Relaxed structures from a DFT study of B on C's site next to a vacancy of C in SiC (P63mc)

They can include metastable forms and reference structures, such as a clean host or a free molecule. Learned potentials proposed many of the starting structures, and made any amorphous part.

A periodic cell (BC198Si200, charge +1), relaxed in r2SCAN:
399
Lattice="15.3893 0 0 -7.6947 13.3275 0 0 0 20.1545" pbc="T T T"
Si 9.234 0 -0.001
Si 12.309 0.001 -0.001
Si 9.233 5.333 -0.001
Si 12.308 5.332 0
Si -4.617 7.996 0
Si 7.695 8 0
Si 0.002 10.662 -0.001
Si 3.08 10.664 0
Si 6.16 10.666 -0.002
Si 9.231 10.663 0.002
B 0.039 0.014 1.872
C 3.1 0.003 1.883
C 6.166 0 1.888
C 9.227 0 1.889
C 12.284 0.003 1.891
C -1.557 2.702 1.889
C 4.613 2.674 1.88
C 7.692 2.67 1.887
C 10.766 2.672 1.888
C -3.084 5.339 1.89
C -0.003 5.315 1.884
C 3.079 5.315 1.881
C 6.155 5.332 1.888
C 9.231 5.333 1.889
C -4.612 7.99 1.889
C -1.538 7.991 1.889
C 1.539 7.993 1.889
C 4.614 7.988 1.888
C 7.695 7.998 1.89
C -6.135 10.638 1.892
C -3.076 10.66 1.889
C 0.002 10.66 1.889
C 3.076 10.661 1.89
C 6.151 10.653 1.889
Si 6.17 1.767 2.526
Si 9.23 1.774 2.522
Si 12.289 1.769 2.529
Si 4.628 4.449 2.525
Si 7.696 4.446 2.521
Si 10.767 4.448 2.522
Si -1.561 4.459 2.53
Si 1.541 4.498 2.544
Si -3.082 7.11 2.523
Si 0.004 7.117 2.527
Si 3.075 7.116 2.526
Si 6.159 7.111 2.521
Si 9.233 7.11 2.521
Si -4.613 9.761 2.522
Si -1.533 9.774 2.523
Si 1.541 9.775 2.522
Si 4.615 9.773 2.522
Si 7.698 9.778 2.522
Si -6.126 12.41 2.543
Si -3.052 12.435 2.526
Si 0.006 12.437 2.522
Si 3.067 12.44 2.521
Si 6.13 12.443 2.538
Si -0.139 1.736 2.593
Si 3.166 1.728 2.551
C -0.01 1.801 4.446
C 3.068 1.779 4.411
C 6.153 1.777 4.415
C 9.231 1.777 4.416
C 12.308 1.778 4.422
C -1.546 4.449 4.42
C 1.539 4.437 4.412
C 4.618 4.444 4.414
C 7.694 4.443 4.416
C 10.77 4.444 4.417
C -3.079 7.109 4.417
C 0 7.106 4.416
C 3.077 7.105 4.416
C 6.156 7.109 4.416
C 9.233 7.109 4.416
C -4.614 9.77 4.418
C -1.537 9.773 4.416
C 1.539 9.772 4.416
C 4.614 9.771 4.417
C 7.695 9.776 4.419
C -6.139 12.427 4.443
C -3.074 12.439 4.417
C 0 12.439 4.417
C 3.074 12.439 4.418
C 6.14 12.433 4.439
Si 9.233 -0.001 5.043
Si 4.624 2.674 5.045
Si 7.696 2.668 5.042
Si 10.767 2.667 5.044
Si -0.013 5.335 5.045
Si 3.088 5.335 5.044
Si 6.161 5.336 5.042
Si 9.232 5.334 5.042
Si 12.302 5.337 5.046
Si -4.618 7.996 5.043
Si -1.542 7.998 5.042
Si 1.539 7.998 5.044
Si 4.619 7.998 5.042
Si 7.695 8 5.041
Si -3.078 10.658 5.042
Si 0.001 10.661 5.042
Si 3.078 10.662 5.041
Si 6.152 10.66 5.047
Si -1.536 13.325 5.046
Si 7.696 13.311 5.037
Si 1.532 2.668 5.055
Si 13.83 2.681 5.061
Si -6.152 10.654 5.051
Si -4.617 13.309 5.053
Si 4.611 13.324 5.052
C 0 0.002 6.928
C 3.081 0.004 6.934
C 6.156 0.001 6.93
C 9.232 0.001 6.93
C 12.307 0.002 6.936
C 1.54 2.666 6.931
C 4.614 2.665 6.927
C 7.693 2.666 6.928
C 10.769 2.666 6.931
C 13.844 2.669 6.939
C 0.001 5.329 6.927
C 3.076 5.329 6.927
C 6.155 5.331 6.928
C 9.232 5.331 6.929
C 12.309 5.332 6.931
C -4.618 7.996 6.931
C -1.539 7.996 6.929
C 1.538 7.996 6.929
C 4.616 7.996 6.929
C 7.694 7.996 6.93
C -3.077 10.662 6.929
C 0 10.662 6.929
C 3.077 10.662 6.929
C 6.154 10.659 6.934
C 9.234 10.658 6.936
Si 1.538 0.886 7.563
Si 4.619 0.888 7.564
Si 7.695 0.889 7.562
Si 10.77 0.889 7.565
Si 13.847 0.887 7.563
Si -0.003 3.554 7.564
Si 3.078 3.555 7.563
Si 6.157 3.555 7.56
Si 9.231 3.555 7.562
Si 12.305 3.556 7.567
Si -1.542 6.221 7.561
Si 1.538 6.221 7.561
Si 4.618 6.221 7.56
Si 7.694 6.221 7.561
Si 10.77 6.221 7.563
Si -3.079 8.885 7.561
Si -0.001 8.886 7.561
Si 3.078 8.886 7.561
Si 6.156 8.884 7.563
Si 9.232 8.883 7.564
Si -4.617 11.548 7.563
Si -1.539 11.55 7.561
Si 4.616 11.55 7.563
Si 7.694 11.548 7.561
Si 1.539 11.551 7.561
C 1.539 0.889 9.455
C 4.618 0.89 9.456
C 7.694 0.889 9.455
C 10.771 0.89 9.457
C 13.85 0.889 9.456
C 0 3.554 9.455
C 3.078 3.554 9.455
C 6.155 3.554 9.453
C 9.232 3.555 9.455
C 12.309 3.555 9.458
C -1.539 6.219 9.454
C 1.538 6.219 9.453
C 4.616 6.219 9.453
C 7.694 6.219 9.455
C 10.771 6.22 9.456
C -3.078 8.885 9.455
C 0 8.885 9.455
C 3.077 8.885 9.455
C 6.155 8.884 9.456
C 9.233 8.884 9.457
C -4.616 11.551 9.455
C -1.539 11.551 9.455
C 1.538 11.551 9.455
C 4.616 11.55 9.456
C 7.694 11.551 9.455
Si -0.001 -0.001 10.078
Si 3.078 0 10.078
Si 6.156 0 10.078
Si 9.233 0 10.079
Si 12.31 0 10.078
Si 1.539 2.665 10.078
Si 4.617 2.666 10.078
Si 7.694 2.666 10.078
Si 10.77 2.666 10.08
Si 13.848 2.665 10.078
Si -3.08 5.332 10.079
Si -0.001 5.332 10.078
Si 3.078 5.332 10.078
Si 6.155 5.331 10.077
Si 9.232 5.331 10.079
Si -4.618 7.996 10.079
Si -1.539 7.997 10.078
Si 1.539 7.997 10.078
Si 4.616 7.997 10.078
Si 7.694 7.996 10.079
Si -6.156 10.661 10.078
Si -3.077 10.662 10.078
Si 0 10.662 10.078
Si 3.077 10.662 10.078
Si 6.155 10.662 10.078
C 0 0 11.965
C 3.078 0 11.966
C 6.156 0 11.967
C 9.233 0 11.967
C 12.311 0 11.967
C -1.54 2.666 11.966
C 1.539 2.666 11.966
C 4.617 2.666 11.966
C 7.694 2.666 11.967
C 10.771 2.666 11.968
C -3.079 5.332 11.967
C 0 5.332 11.966
C 3.078 5.332 11.966
C 6.155 5.331 11.966
C 9.233 5.331 11.967
C -4.617 7.996 11.967
C -1.539 7.996 11.967
C 1.539 7.996 11.967
C 4.616 7.996 11.966
C 7.694 7.996 11.967
C -6.156 10.662 11.966
C -3.077 10.662 11.966
C 0 10.662 11.967
C 3.077 10.662 11.966
C 6.155 10.662 11.966
Si -0.001 1.777 12.592
Si 3.079 1.777 12.593
Si 6.156 1.777 12.596
Si 9.233 1.777 12.597
Si 12.31 1.777 12.595
Si -1.54 4.444 12.594
Si 1.539 4.444 12.593
Si 4.617 4.443 12.595
Si 7.695 4.443 12.596
Si 10.772 4.443 12.597
Si -3.078 7.109 12.597
Si 0 7.109 12.596
Si 3.078 7.109 12.595
Si 6.156 7.108 12.596
Si 9.233 7.108 12.597
Si -4.616 9.773 12.595
Si -1.539 9.773 12.596
Si 1.539 9.774 12.596
Si 4.616 9.773 12.595
Si 7.694 9.773 12.595
Si -6.156 12.438 12.593
Si -3.077 12.438 12.594
Si 0 12.439 12.596
Si 3.077 12.438 12.595
Si 6.155 12.439 12.594
C 0 1.778 14.489
C 3.079 1.777 14.49
C 6.156 1.777 14.492
C 9.233 1.777 14.493
C 12.311 1.778 14.491
C -1.539 4.445 14.49
C 1.539 4.445 14.489
C 4.617 4.443 14.492
C 7.695 4.443 14.492
C 10.772 4.443 14.493
C -3.078 7.108 14.493
C 0 7.108 14.493
C 3.078 7.109 14.492
C 6.156 7.108 14.492
C 9.234 7.108 14.493
C -4.615 9.773 14.49
C -1.538 9.773 14.493
C 1.539 9.773 14.492
C 4.615 9.773 14.49
C 7.695 9.773 14.49
C -6.155 12.439 14.489
C -3.076 12.438 14.49
C 0 12.439 14.492
C 3.076 12.438 14.49
C 6.155 12.439 14.489
Si 6.157 -0.001 15.112
Si 9.234 0 15.113
Si -1.54 2.668 15.106
Si 1.539 2.667 15.099
Si 4.618 2.666 15.108
Si 7.696 2.666 15.113
Si 10.772 2.666 15.113
Si -3.079 5.332 15.113
Si -0.001 5.332 15.109
Si 3.079 5.333 15.108
Si 6.157 5.332 15.113
Si 9.234 5.332 15.114
Si -4.617 7.997 15.114
Si -1.54 7.997 15.114
Si 1.539 7.998 15.113
Si 4.617 7.998 15.113
Si 7.695 7.997 15.114
Si -6.154 10.66 15.109
Si -3.077 10.661 15.113
Si 0 10.662 15.114
Si 3.078 10.662 15.113
Si 6.154 10.661 15.11
Si -7.695 13.326 15.107
Si -4.615 13.325 15.105
Si 4.615 13.326 15.109
C 0 0 16.999
C 6.157 -0.001 17.003
C 9.233 0 17.004
C -1.539 2.67 16.999
C 1.54 2.669 16.995
C 4.619 2.665 17.004
C 7.695 2.666 17.004
C 10.773 2.666 17.004
C -3.078 5.332 17.005
C 0 5.331 17.007
C 3.079 5.333 17.005
C 6.156 5.332 17.004
C 9.234 5.332 17.005
C -4.616 7.996 17.004
C -1.538 7.996 17.006
C 1.539 7.997 17.005
C 4.617 7.997 17.004
C 7.695 7.997 17.004
C -6.152 10.66 16.996
C -3.077 10.662 17.004
C 0.001 10.662 17.005
C 3.078 10.662 17.004
C 6.153 10.661 16.997
C -4.612 13.325 16.997
C 4.613 13.326 16.996
Si 1.545 0.885 17.6
Si 4.621 0.885 17.628
Si 7.697 0.888 17.632
Si 10.772 0.888 17.632
Si 13.841 0.89 17.62
Si -0.004 3.554 17.61
Si 3.084 3.557 17.607
Si 6.16 3.556 17.631
Si 9.234 3.555 17.633
Si 12.309 3.556 17.632
Si -1.542 6.221 17.633
Si 1.539 6.224 17.63
Si 4.621 6.223 17.631
Si 7.696 6.222 17.634
Si 10.772 6.221 17.634
Si -3.078 8.885 17.634
Si 0 8.886 17.634
Si 3.079 8.887 17.633
Si 6.157 8.886 17.633
Si 9.234 8.885 17.634
Si -4.617 11.546 17.63
Si -1.538 11.549 17.633
Si 7.695 11.54 17.621
Si 1.54 11.551 17.634
Si 4.618 11.551 17.632
C 1.555 0.889 19.509
C 4.622 0.887 19.527
C 7.696 0.889 19.529
C 10.77 0.89 19.529
C 13.836 0.896 19.501
C -0.001 3.552 19.545
C 3.087 3.559 19.535
C 6.156 3.556 19.53
C 9.233 3.556 19.53
C 12.313 3.556 19.531
C -1.538 6.217 19.532
C 1.539 6.219 19.531
C 4.617 6.219 19.53
C 7.694 6.221 19.531
C 10.773 6.22 19.53
C -3.077 8.884 19.531
C 0.001 8.884 19.531
C 3.078 8.885 19.531
C 6.155 8.885 19.53
C 9.236 8.885 19.53
C -1.537 11.55 19.531
C 7.697 11.538 19.502
C -4.616 11.552 19.53
C 1.54 11.551 19.531
C 4.618 11.552 19.53
Si 1.548 2.659 19.988
Si 4.632 2.657 20.142
Si 7.698 2.665 20.15
Si 0 5.341 20.148
Si 3.079 5.344 20.145
Si -4.605 13.322 20.145
Si 7.681 13.322 20.112
Si 10.77 2.665 20.151
Si 13.837 2.652 20.15
Si 6.158 5.334 20.152
Si -1.539 7.998 20.152
Si 1.54 8.002 20.152
Si 4.618 8 20.152
Si -3.076 10.661 20.152
Si -1.531 13.324 20.151

A periodic cell (BC198Si200, net moment 1 μB), relaxed in r2SCAN:
399
Lattice="15.3893 0 0 -7.6947 13.3275 0 0 0 20.1545" pbc="T T T"
Si 3.077 0.001 0
Si 6.157 0.001 0
Si 9.234 0.001 0.004
Si 1.537 2.656 0.001
Si 4.614 2.665 0
Si 7.694 2.665 -0.001
Si 10.777 2.659 0
Si 13.85 2.658 0.002
Si -3.075 5.327 -0.001
Si 0.001 5.327 0.001
Si 3.079 5.333 0.001
Si -1.534 7.994 -0.001
Si 1.543 7.996 0.001
Si 4.623 8.004 -0.001
Si 0.009 10.662 0.001
Si 3.093 10.659 0.011
Si 4.633 13.325 0.012
C 6.155 0.003 1.889
C 9.208 0.009 1.893
C 12.251 0.005 1.9
C 1.534 2.667 1.891
C 4.611 2.67 1.89
C 7.685 2.673 1.889
C 10.761 2.669 1.891
C 13.829 2.682 1.893
C -3.081 5.334 1.889
C -0.001 5.332 1.89
C 3.083 5.349 1.89
C 6.15 5.341 1.888
C 9.23 5.332 1.885
C -4.608 7.986 1.884
C -1.536 7.995 1.89
C 1.541 8.003 1.892
C 7.693 7.985 1.867
C 4.642 8.055 1.893
C -6.121 10.641 1.866
C -3.072 10.66 1.887
C -0.002 10.666 1.891
C 3.06 10.681 1.898
B 7.651 13.242 1.886
C -4.595 13.323 1.889
Si 7.728 9.765 2.434
Si -0.031 1.767 2.534
Si 3.069 1.771 2.519
Si 6.148 1.78 2.519
Si 9.22 1.785 2.522
Si 12.302 1.79 2.531
Si -1.546 4.445 2.52
Si 1.537 4.443 2.521
Si 4.613 4.446 2.519
Si 7.688 4.448 2.518
Si 10.771 4.446 2.52
Si -3.074 7.104 2.519
Si 0.001 7.106 2.521
Si 3.083 7.132 2.526
Si 6.153 7.117 2.518
Si 9.243 7.107 2.517
Si -4.603 9.755 2.516
Si -1.539 9.771 2.521
Si 1.528 9.774 2.529
Si -6.133 12.421 2.529
Si -3.074 12.442 2.518
Si -0.013 12.444 2.523
Si 3.036 12.456 2.532
Si 4.591 9.841 2.583
Si 6.052 12.461 2.608
C -0.01 1.792 4.438
C 3.071 1.777 4.418
C 6.149 1.78 4.416
C 9.225 1.783 4.419
C 12.301 1.783 4.426
C -1.545 4.446 4.418
C 1.536 4.446 4.417
C 4.612 4.446 4.415
C 7.688 4.448 4.414
C 10.766 4.449 4.416
C -3.082 7.11 4.415
C -0.003 7.11 4.417
C 3.074 7.114 4.418
C 6.146 7.113 4.411
C 9.226 7.117 4.409
C -4.624 9.771 4.41
C -1.545 9.774 4.416
C 1.529 9.777 4.422
C 7.661 9.798 4.356
C -6.145 12.434 4.435
C -3.08 12.44 4.416
C -0.009 12.442 4.419
C 3.059 12.445 4.427
C 4.594 9.777 4.454
C 6.115 12.445 4.477
Si 0 0.006 5.034
Si 3.076 0 5.045
Si 6.148 0.003 5.041
Si 9.218 0.007 5.047
Si 1.531 2.668 5.042
Si 4.608 2.666 5.038
Si 7.686 2.67 5.04
Si 10.763 2.672 5.043
Si 13.846 2.671 5.049
Si -0.004 5.331 5.039
Si 3.073 5.332 5.038
Si 6.149 5.333 5.037
Si 9.226 5.337 5.037
Si 12.308 5.333 5.04
Si -1.543 7.997 5.039
Si 1.533 7.999 5.043
Si 4.608 7.994 5.05
Si 7.681 8.008 5.016
Si 10.769 7.999 5.038
Si -3.085 10.664 5.037
Si -0.011 10.666 5.043
Si 9.226 10.67 5.024
Si 12.282 0.013 5.068
Si 3.055 10.672 5.058
Si 6.136 10.67 5.055
C 3.076 0.003 6.933
C 6.15 0.003 6.93
C 9.224 0.005 6.935
C 12.296 0.008 6.948
C 15.384 0.001 6.931
C 1.536 2.669 6.933
C 4.612 2.669 6.929
C 7.688 2.67 6.929
C 10.764 2.671 6.932
C 13.842 2.67 6.937
C -0.004 5.333 6.929
C 3.074 5.334 6.928
C 6.15 5.335 6.926
C 9.228 5.336 6.925
C 12.307 5.333 6.929
C -1.543 7.998 6.928
C 1.535 7.999 6.931
C 4.612 7.997 6.935
C 7.688 8.007 6.912
C 10.768 7.998 6.926
C -3.084 10.663 6.926
C -0.007 10.665 6.931
C 3.068 10.667 6.94
C 6.151 10.661 6.937
C 9.222 10.657 6.919
Si 1.534 0.891 7.559
Si 4.612 0.892 7.561
Si 7.686 0.893 7.562
Si 10.761 0.896 7.57
Si 13.846 0.892 7.563
Si -0.004 3.555 7.561
Si 3.073 3.556 7.56
Si 6.15 3.557 7.558
Si 9.227 3.559 7.559
Si 12.305 3.557 7.563
Si -1.543 6.221 7.559
Si 1.535 6.221 7.56
Si 4.612 6.22 7.561
Si 7.689 6.226 7.551
Si 10.769 6.222 7.557
Si -3.082 8.886 7.557
Si -0.005 8.887 7.56
Si 3.072 8.887 7.564
Si 6.152 8.886 7.562
Si 9.228 8.887 7.553
Si -4.624 11.551 7.553
Si -1.546 11.554 7.559
Si 1.529 11.556 7.566
Si 4.61 11.555 7.567
Si 7.691 11.553 7.559
C 7.692 6.223 9.448
C 9.23 8.885 9.45
C -4.621 11.55 9.45
C 1.536 0.89 9.455
C 4.615 0.891 9.456
C 7.69 0.891 9.457
C 10.766 0.892 9.462
C 13.847 0.89 9.458
C -0.003 3.556 9.456
C 3.076 3.556 9.455
C 6.153 3.557 9.454
C 9.229 3.557 9.455
C 12.307 3.556 9.458
C -1.542 6.221 9.455
C 1.537 6.221 9.455
C 4.614 6.22 9.455
C 10.77 6.22 9.452
C -3.08 8.886 9.452
C -0.003 8.887 9.456
C 3.075 8.886 9.457
C 6.154 8.885 9.455
C -1.542 11.552 9.455
C 1.534 11.553 9.46
C 4.614 11.552 9.459
C 7.693 11.551 9.454
Si -0.002 0.001 10.077
Si 3.075 0.001 10.075
Si 6.153 0.002 10.079
Si 9.229 0.003 10.082
Si 12.308 0.002 10.08
Si 1.537 2.667 10.077
Si 4.615 2.667 10.078
Si 7.691 2.668 10.078
Si 10.768 2.669 10.081
Si 13.847 2.667 10.079
Si -0.002 5.332 10.078
Si 3.075 5.332 10.078
Si 6.154 5.333 10.075
Si 9.231 5.333 10.075
Si 12.309 5.332 10.077
Si -1.541 7.997 10.077
Si 1.536 7.998 10.079
Si 4.615 7.997 10.078
Si 7.693 7.997 10.076
Si 10.77 7.997 10.074
Si -3.081 10.663 10.074
Si -0.004 10.663 10.08
Si 3.074 10.664 10.08
Si 6.154 10.663 10.077
Si 9.231 10.662 10.074
C 0 0 11.965
C 3.078 0 11.963
C 6.156 0 11.967
C 9.232 0 11.97
C 12.31 0 11.968
C -1.54 2.666 11.967
C 1.539 2.666 11.965
C 4.617 2.666 11.966
C 7.694 2.666 11.967
C 10.771 2.666 11.97
C -3.078 5.331 11.966
C 0 5.332 11.966
C 3.078 5.332 11.966
C 6.156 5.331 11.965
C 9.233 5.331 11.964
C -4.616 7.996 11.963
C -1.539 7.997 11.966
C 1.539 7.998 11.968
C 4.616 7.996 11.966
C 7.695 7.996 11.964
C -6.155 10.661 11.963
C -3.077 10.662 11.963
C 0 10.662 11.969
C 3.077 10.662 11.968
C 6.156 10.661 11.966
Si 0 1.778 12.595
Si 3.078 1.777 12.595
Si 6.155 1.777 12.597
Si 9.233 1.777 12.599
Si 12.311 1.776 12.599
Si -1.539 4.443 12.596
Si 1.539 4.443 12.596
Si 4.617 4.443 12.596
Si 7.694 4.443 12.596
Si 10.773 4.443 12.597
Si -3.077 7.108 12.595
Si 0 7.108 12.598
Si 3.077 7.108 12.597
Si 6.156 7.108 12.595
Si 9.235 7.107 12.593
Si -4.614 9.772 12.591
Si -1.538 9.773 12.596
Si 1.54 9.774 12.6
Si 4.616 9.773 12.595
Si 7.696 9.773 12.592
Si -6.155 12.439 12.592
Si -3.077 12.439 12.594
Si -0.001 12.439 12.599
Si 3.077 12.439 12.599
Si 6.156 12.439 12.595
C 0.002 1.778 14.488
C 3.08 1.777 14.489
C 6.157 1.776 14.493
C 9.235 1.776 14.495
C 12.313 1.773 14.495
C -1.537 4.442 14.49
C 1.541 4.443 14.491
C 4.618 4.442 14.492
C 7.696 4.442 14.492
C 10.775 4.44 14.492
C -3.074 7.106 14.49
C 0.003 7.108 14.493
C 3.079 7.107 14.492
C 6.158 7.107 14.49
C 9.238 7.105 14.488
C -4.609 9.77 14.485
C -1.534 9.772 14.492
C 1.544 9.774 14.498
C 4.618 9.772 14.49
C 7.699 9.771 14.486
C -6.152 12.438 14.486
C -3.074 12.437 14.489
C 0.002 12.438 14.494
C 3.079 12.437 14.495
C 6.158 12.437 14.489
Si 0.003 0.001 15.108
Si 6.157 -0.001 15.115
Si 9.235 -0.001 15.118
Si -1.536 2.665 15.113
Si 1.541 2.666 15.112
Si 4.618 2.665 15.115
Si 7.696 2.664 15.116
Si 10.775 2.662 15.117
Si -3.074 5.329 15.114
Si 0.002 5.33 15.116
Si 3.08 5.33 15.116
Si 6.157 5.33 15.114
Si 9.237 5.328 15.113
Si -4.611 7.994 15.111
Si -1.535 7.995 15.115
Si 1.542 7.996 15.117
Si 4.618 7.995 15.111
Si 7.7 7.994 15.107
Si -6.147 10.659 15.102
Si -3.072 10.66 15.112
Si 0.004 10.662 15.118
Si 3.084 10.662 15.121
Si 6.159 10.66 15.105
Si -4.613 13.326 15.11
Si 4.619 13.321 15.117
C 0.004 0 16.992
C 6.159 -0.001 17.004
C -1.536 2.666 16.998
C 1.542 2.667 16.998
C 4.618 2.665 17.004
C 7.697 2.664 17.005
C 10.777 2.66 17.006
C -3.073 5.328 17.003
C 0.004 5.33 17.005
C 3.081 5.331 17.006
C 6.157 5.33 17.004
C 9.239 5.326 17.001
C -4.609 7.992 16.999
C -1.533 7.995 17.005
C 1.544 7.996 17.007
C 4.619 7.995 17.001
C 7.704 7.99 16.996
C -6.139 10.655 16.985
C -3.068 10.659 17
C 0.009 10.661 17.007
C 3.091 10.662 17.018
C 6.165 10.654 16.993
C -4.61 13.326 16.995
C 1.543 13.325 17.008
C 4.62 13.316 17.009
Si 1.547 0.889 17.626
Si 4.619 0.888 17.634
Si 7.697 0.887 17.636
Si 10.778 0.882 17.64
Si 13.85 0.889 17.627
Si 9.238 3.549 17.634
Si 0.002 3.551 17.635
Si 3.079 3.553 17.637
Si 6.157 3.552 17.635
Si 12.316 3.551 17.635
Si -1.535 6.217 17.635
Si 1.542 6.218 17.637
Si 4.62 6.219 17.636
Si 7.7 6.212 17.628
Si 10.778 6.215 17.632
Si -3.071 8.883 17.632
Si 0.005 8.884 17.636
Si 3.083 8.884 17.638
Si 6.165 8.875 17.613
Si 9.244 8.881 17.624
Si 4.641 11.54 17.647
Si 7.713 11.544 17.599
Si -4.606 11.551 17.626
Si -1.532 11.55 17.635
Si 1.547 11.55 17.64
C 1.55 0.891 19.507
C 4.62 0.889 19.529
C 7.697 0.888 19.531
C 10.779 0.876 19.536
C 13.842 0.891 19.506
C 9.237 3.547 19.53
C 0 3.551 19.532
C 3.077 3.556 19.533
C 6.155 3.554 19.531
C 12.312 3.551 19.53
C -1.536 6.218 19.531
C 1.541 6.22 19.533
C 4.62 6.225 19.536
C 7.702 6.206 19.522
C 10.777 6.214 19.527
C -3.071 8.883 19.528
C 0.006 8.885 19.533
C 3.085 8.886 19.536
C 6.172 8.855 19.51
C 9.245 8.878 19.52
C 1.555 11.55 19.537
C 7.738 11.538 19.474
C -4.598 11.551 19.52
C -1.528 11.551 19.531
C 4.668 11.525 19.584
Si 9.24 5.323 20.149
Si -4.608 7.99 20.148
Si 7.711 7.977 20.132
Si 6.261 10.616 20.106
Si -6.129 10.661 20.133
Si 7.695 13.32 20.121
Si 6.157 5.331 20.152
Si -3.067 10.661 20.151
